Relaxed crystal structures

Bi2Ge2S5 (R-3m), relaxed in r2SCAN+rVV10:
{"group": "R-3m", "cell": {"a": 3.798, "c": 54.435}, "sites": [["Bi", "6c", 0, 0, 0.2975], ["Ge", "6c", 0, 0, 0.1403], ["S", "3a", 0, 0, 0], ["S", "6c", 0, 0, 0.2153], ["S", "6c", 0, 0, 0.3976]]}

Bi2Ge2S5 (Pnma), relaxed in r2SCAN+rVV10:
{"group": "Pnma", "cell": {"a": 19.198, "b": 3.866, "c": 11.063}, "sites": [["Ge", "4c", 0.6259, 0.25, 0.8579], ["Bi", "4c", 0.2972, 0.25, 0.8453], ["Ge", "4c", 0.5282, 0.25, 0.1832], ["Bi", "4c", 0.4044, 0.25, 0.4899], ["S", "4c", 0.6725, 0.75, 0.739], ["S", "4c", 0.2717, 0.75, 0.0155], ["S", "4c", 0.5747, 0.75, 0.0631], ["S", "4c", 0.4743, 0.75, 0.3735], ["S", "4c", 0.3701, 0.75, 0.6909]]}

Bi2Ge2S5 (Pnma), relaxed in r2SCAN+rVV10:
{"group": "Pnma", "cell": {"a": 18.984, "b": 3.852, "c": 11.305}, "sites": [["Ge", "4c", 0.6356, 0.25, 0.868], ["Bi", "4c", 0.2975, 0.25, 0.8376], ["Bi", "4c", 0.5097, 0.25, 0.201], ["Ge", "4c", 0.4134, 0.25, 0.5209], ["S", "4c", 0.6757, 0.75, 0.7537], ["S", "4c", 0.2683, 0.75, 0.0012], ["S", "4c", 0.5729, 0.75, 0.0661], ["S", "4c", 0.4739, 0.75, 0.3829], ["S", "4c", 0.3728, 0.75, 0.6779]]}

Bi2Ge2S5 (Pm), relaxed in r2SCAN+rVV10:
{"group": "Pm", "cell": {"a": 38.748, "b": 3.873, "c": 11.265, "beta": 98.47}, "sites": [["Bi", "1a", 0.8989, 0, 0.287], ["Bi", "1a", 0.9512, 0, 0.9701], ["Bi", "1b", 0.9408, 0.5, 0.5883], ["Bi", "1b", 0.4034, 0.5, 0.9714], ["Bi", "1b", 0.4946, 0.5, 0.234], ["Bi", "1a", 0.5061, 0, 0.8819], ["Bi", "1a", 0.4492, 0, 0.4974], ["Bi", "1b", 0.5469, 0.5, 0.609], ["Bi", "1a", 0.6545, 0, 0.8059], ["Bi", "1b", 0.6441, 0.5, 0.4512], ["Bi", "1b", 0.6968, 0.5, 0.1195], ["Bi", "1a", 0.6013, 0, 0.1373], ["Bi", "1b", 0.7925, 0.5, 0.3774], ["Bi", "1a", 0.8038, 0, 0.0309], ["Bi", "1a", 0.7512, 0, 0.6506], ["Bi", "1b", 0.8477, 0.5, 0.7601], ["Ge", "1a", 0.0148, 0, 0.6884], ["Ge", "1a", 0.0625, 0, 0.3954], ["Ge", "1a", 0.1134, 0, 0.1087], ["Ge", "1a", 0.164, 0, 0.8216], ["Ge", "1a", 0.2146, 0, 0.533], ["Ge", "1a", 0.2642, 0, 0.2464], ["Ge", "1a", 0.314, 0, 0.9641], ["Ge", "1a", 0.3657, 0, 0.6603], ["Ge", "1b", 0.9912, 0.5, 0.2612], ["Ge", "1b", 0.0429, 0.5, 0.9773], ["Ge", "1b", 0.097, 0.5, 0.6812], ["Ge", "1b", 0.1464, 0.5, 0.3916], ["Ge", "1b", 0.1969, 0.5, 0.1041], ["Ge", "1b", 0.2474, 0.5, 0.816], ["Ge", "1b", 0.2988, 0.5, 0.53], ["Ge", "1b", 0.3483, 0.5, 0.2537], ["S", "1b", 0.8819, 0.5, 0.4405], ["S", "1b", 0.934, 0.5, 0.1466], ["S", "1b", 0.9855, 0.5, 0.8635], ["S", "1b", 0.0377, 0.5, 0.5855], ["S", "1b", 0.0871, 0.5, 0.2953], ["S", "1b", 0.1377, 0.5, 1.0075], ["S", "1b", 0.1882, 0.5, 0.7199], ["S", "1b", 0.2391, 0.5, 0.4324], ["S", "1b", 0.2893, 0.5, 0.1471], ["S", "1b", 0.3382, 0.5, 0.862], ["S", "1b", 0.3878, 0.5, 0.5629], ["S", "1a", 0.9121, 0, 0.7103], ["S", "1a", 0.9602, 0, 0.4137], ["S", "1a", 0.0092, 0, 0.1306], ["S", "1a", 0.0602, 0, 0.8491], ["S", "1a", 0.1109, 0, 0.5548], ["S", "1a", 0.1614, 0, 0.267], ["S", "1a", 0.212, 0, 0.9796], ["S", "1a", 0.2625, 0, 0.6919], ["S", "1a", 0.3129, 0, 0.403], ["S", "1a", 0.3635, 0, 0.1213], ["S", "1a", 0.4162, 0, 0.819], ["S", "1a", 0.4636, 0, 0.0901], ["S", "1b", 0.5375, 0.5, 0.0182], ["S", "1b", 0.4351, 0.5, 0.3259], ["S", "1a", 0.5643, 0, 0.7777], ["S", "1a", 0.5127, 0, 0.432], ["S", "1b", 0.4851, 0.5, 0.6741], ["S", "1b", 0.6865, 0.5, 0.7017], ["S", "1a", 0.6123, 0, 0.5554], ["S", "1a", 0.7134, 0, 0.9666], ["S", "1b", 0.5852, 0.5, 0.2907], ["S", "1b", 0.6349, 0.5, 0.9921], ["S", "1a", 0.6636, 0, 0.2639], ["S", "1a", 0.7612, 0, 0.2401], ["S", "1b", 0.8353, 0.5, 0.169], ["S", "1b", 0.7345, 0.5, 0.4805], ["S", "1a", 0.8631, 0, 0.9318], ["S", "1a", 0.8132, 0, 0.5844], ["S", "1b", 0.7853, 0.5, 0.8266]]}

Bi2Ge2S5 (P21/m), relaxed in r2SCAN+rVV10:
{"group": "P2_1/m", "cell": {"a": 7.831, "b": 3.844, "c": 15.168, "beta": 116.96}, "sites": [["Ge", "2e", 0.4552, 0.25, 0.3196], ["Ge", "2e", 0.648, 0.25, 0.0975], ["Bi", "2e", 0.8275, 0.25, 0.8683], ["Bi", "2e", 0.0419, 0.25, 0.6504], ["S", "2e", 0.3963, 0.75, 0.3969], ["S", "2e", 0.6015, 0.75, 0.1887], ["S", "2e", 0.8012, 0.75, -0.0129], ["S", "2e", 1.0181, 0.75, 0.7884], ["S", "2e", 0.2024, 0.75, 0.5812]]}

Bi2Ge2S5 (P21/m), relaxed in r2SCAN+rVV10:
{"group": "P2_1/m", "cell": {"a": 19.594, "b": 3.853, "c": 11.114, "beta": 101.99}, "sites": [["Bi", "2e", 0.7462, 0.25, 0.399], ["Bi", "2e", 0.8544, 0.25, 0.7896], ["Bi", "2e", 0.6534, 0.75, 0.8693], ["Bi", "2e", 0.5398, 0.75, 0.1722], ["Ge", "2e", 0.9729, 0.25, 0.161], ["Ge", "2e", 0.0773, 0.25, 0.5032], ["Ge", "2e", 0.1767, 0.25, 0.8673], ["Ge", "2e", 0.4228, 0.75, 0.4596], ["S", "2e", 0.7209, 0.75, 0.2214], ["S", "2e", 0.8202, 0.75, 0.5839], ["S", "2e", 0.9256, 0.75, 0.9343], ["S", "2e", 0.0233, 0.75, 0.2918], ["S", "2e", 0.1246, 0.75, 0.6413], ["S", "2e", 0.2227, 0.75, 0.0032], ["S", "2e", 0.6785, 0.25, 0.7084], ["S", "2e", 0.5797, 0.25, -0.002], ["S", "2e", 0.4744, 0.25, 0.2762], ["S", "2e", 0.3772, 0.25, 0.5598]]}

Bi2Ge2S5 (P-1), relaxed in r2SCAN+rVV10:
{"group": "P-1", "cell": {"a": 29.14, "b": 4.071, "c": 11.125, "alpha": 89.99, "beta": 91.49, "gamma": 94.79}, "sites": [["Bi", "2i", 0.0045, 0.2528, 0.6753], ["Bi", "2i", 0.0618, 0.7868, 0.9697], ["Bi", "2i", 0.1869, 0.8625, 0.1933], ["Bi", "2i", 0.2005, 0.3715, 0.8582], ["Bi", "2i", 0.1322, 0.3306, 0.4827], ["Bi", "2i", 0.2536, 0.9031, 0.5597], ["Ge", "2i", 0.4522, 0.368, 0.2456], ["Ge", "2i", 0.4551, 0.3641, 0.5808], ["Ge", "2i", 0.454, 0.3686, 0.914], ["Ge", "2i", 0.3621, 0.8178, 0.0716], ["Ge", "2i", 0.3631, 0.806, 0.4078], ["Ge", "2i", 0.3641, 0.8132, 0.7422], ["S", "2i", 0.0461, 0.7776, 0.5636], ["S", "2i", 0.0827, 0.2994, 0.8142], ["S", "2i", 0.98, 0.738, 0.8705], ["S", "2i", 0.146, 0.3379, 0.076], ["S", "2i", 0.2434, 0.8962, 0.9664], ["S", "2i", 0.1106, 0.8167, 0.3203], ["S", "2i", 0.2736, 0.413, 0.7121], ["S", "2i", 0.2142, 0.3784, 0.3877], ["S", "2i", 0.1718, 0.8528, 0.6416], ["S", "2i", 0.4437, -0.0264, 0.0797], ["S", "2i", 0.4435, -0.0272, 0.4117], ["S", "2i", 0.4468, -0.0262, 0.747], ["S", "2i", 0.37, 0.4287, 0.2415], ["S", "2i", 0.3738, 0.4289, 0.5746], ["S", "2i", 0.3722, 0.4286, 0.9077]]}

Bi2Ge2S5 (P21/m), relaxed in r2SCAN+rVV10:
{"group": "P2_1/m", "cell": {"a": 8.348, "b": 3.873, "c": 14.895, "beta": 118.18}, "sites": [["Bi", "2e", 0.2447, 0.25, 0.5284], ["Bi", "2e", 1.0129, 0.25, 0.7521], ["Ge", "2e", 0.802, 0.25, 0.9459], ["Ge", "2e", 0.5938, 0.25, 0.1496], ["S", "2e", 0.3033, 0.75, 0.4165], ["S", "2e", 0.093, 0.75, 0.6138], ["S", "2e", 0.9035, 0.75, 0.8284], ["S", "2e", 0.6861, 0.75, 0.005], ["S", "2e", 0.4925, 0.75, 0.2124]]}

Bi2Ge2S5 (Pc), relaxed in r2SCAN+rVV10:
{"group": "Pc", "cell": {"a": 7.436, "b": 7.578, "c": 7.862, "beta": 106.38}, "sites": [["Bi", "2a", 0, 0.1073, 0], ["Bi", "2a", 0.3921, 0.2596, 0.4603], ["Ge", "2a", 0.6579, 0.2319, 0.2688], ["Ge", "2a", 0.9594, 0.4273, 0.7174], ["S", "2a", 0.2116, 0.419, 0.1606], ["S", "2a", 0.2534, 0.0459, 0.8163], ["S", "2a", 0.6888, 0.4152, 0.0494], ["S", "2a", 0.7094, 0.0366, 0.675], ["S", "2a", 0.9565, 0.2644, 0.4531]]}
